Relaxed structures: BaLa4

One point defect at a time was put into BaLa4: Ba-on-La antisite (next to 12 La); La vacancy (next to 4 Ba and 8 La); Ba interstitial. The perfect cell has 25 atoms. Its lattice was held, and the atoms relaxed.

A neutral Ba-on-La antisite (next to 12 La) in BaLa4 (I4/mmm), 25-atom cell, relaxed in r2SCAN:
{"group": "I4", "cell": {"a": 8.536, "c": 28.085}, "sites": [["Ba", "2a", 0, 0, 0.0004], ["Ba", "2a", 0, 0, 0.8011], ["Ba", "8c", 0.1039, 0.2996, 0.2995], ["La", "2a", 0, 0, 0.1834], ["La", "2a", 0, 0, 0.4169], ["La", "2a", 0, 0, 0.5977], ["La", "8c", 0.0846, 0.2978, 0.5028], ["La", "8c", 0.1011, 0.307, 0.0994], ["La", "8c", 0.1023, 0.3, 0.6857], ["La", "8c", 0.1088, 0.3143, 0.9127]]}

A neutral Ba-on-La antisite (next to 12 La) in BaLa4 (I4/mmm), 25-atom cell, relaxed in PBEsol:
{"group": "I4", "cell": {"a": 8.268, "c": 26.936}, "sites": [["Ba", "2a", 0, 0, 0.0022], ["Ba", "2a", 0, 0, 0.8003], ["Ba", "8c", 0.1022, 0.2999, 0.2997], ["La", "2a", 0, 0, 0.1865], ["La", "2a", 0, 0, 0.4137], ["La", "2a", 0, 0, 0.5966], ["La", "8c", 0.0889, 0.2977, 0.5031], ["La", "8c", 0.1019, 0.2997, 0.6874], ["La", "8c", 0.102, 0.3061, 0.0986], ["La", "8c", 0.1032, 0.309, 0.9115]]}

A neutral La vacancy (next to 4 Ba and 8 La) in BaLa4 (I4/mmm), 25-atom cell, relaxed in r2SCAN:
{"group": "I4", "cell": {"a": 8.536, "c": 28.085}, "sites": [["Ba", "2a", 0, 0, 0.798], ["Ba", "8c", 0.1011, 0.2998, 0.2981], ["La", "2a", 0, 0, 0.0016], ["La", "2a", 0, 0, 0.4165], ["La", "2a", 0, 0, 0.5961], ["La", "8c", 0.0979, 0.3032, 0.5047], ["La", "8c", 0.1009, 0.2999, 0.9156], ["La", "8c", 0.1013, 0.3035, 0.0989], ["La", "8c", 0.1022, 0.2972, 0.6831]]}

A neutral La vacancy (next to 4 Ba and 8 La) in BaLa4 (I4/mmm), 25-atom cell, relaxed in PBEsol:
{"group": "I4", "cell": {"a": 8.268, "c": 26.936}, "sites": [["Ba", "2a", 0, 0, 0.7985], ["Ba", "8c", 0.1015, 0.2993, 0.2982], ["La", "2a", 0, 0, 0.0027], ["La", "2a", 0, 0, 0.4144], ["La", "2a", 0, 0, 0.5964], ["La", "8c", 0.0984, 0.3021, 0.5045], ["La", "8c", 0.1, 0.3008, 0.0986], ["La", "8c", 0.1008, 0.2982, 0.6856], ["La", "8c", 0.1011, 0.2995, 0.9136]]}

A neutral Ba interstitial in BaLa4 (I4/mmm), 25-atom cell, relaxed in r2SCAN:
{"group": "I4", "cell": {"a": 8.536, "c": 28.085}, "sites": [["Ba", "2a", 0, 0, 0.3004], ["Ba", "2a", 0, 0, 0.4176], ["Ba", "8c", 0.107, 0.3016, 0.9004], ["La", "2a", 0, 0, 0.0181], ["La", "2a", 0, 0, 0.1837], ["La", "2a", 0, 0, 0.6028], ["La", "2a", 0, 0, 0.77], ["La", "8c", 0.0922, 0.3027, 0.1011], ["La", "8c", 0.101, 0.3011, 0.5175], ["La", "8c", 0.1173, 0.3173, 0.6944], ["La", "8c", 0.1386, 0.3504, 0.2888]]}

A neutral Ba interstitial in BaLa4 (I4/mmm), 25-atom cell, relaxed in PBEsol:
{"group": "I4", "cell": {"a": 8.268, "c": 26.936}, "sites": [["Ba", "2a", 0, 0, 0.3043], ["Ba", "2a", 0, 0, 0.4212], ["Ba", "8c", 0.1084, 0.3032, 0.9002], ["La", "2a", 0, 0, 0.0158], ["La", "2a", 0, 0, 0.186], ["La", "2a", 0, 0, 0.6005], ["La", "2a", 0, 0, 0.78], ["La", "8c", 0.0966, 0.3013, 0.102], ["La", "8c", 0.1025, 0.3056, 0.5152], ["La", "8c", 0.11, 0.3057, 0.6929], ["La", "8c", 0.1306, 0.3475, 0.2881]]}
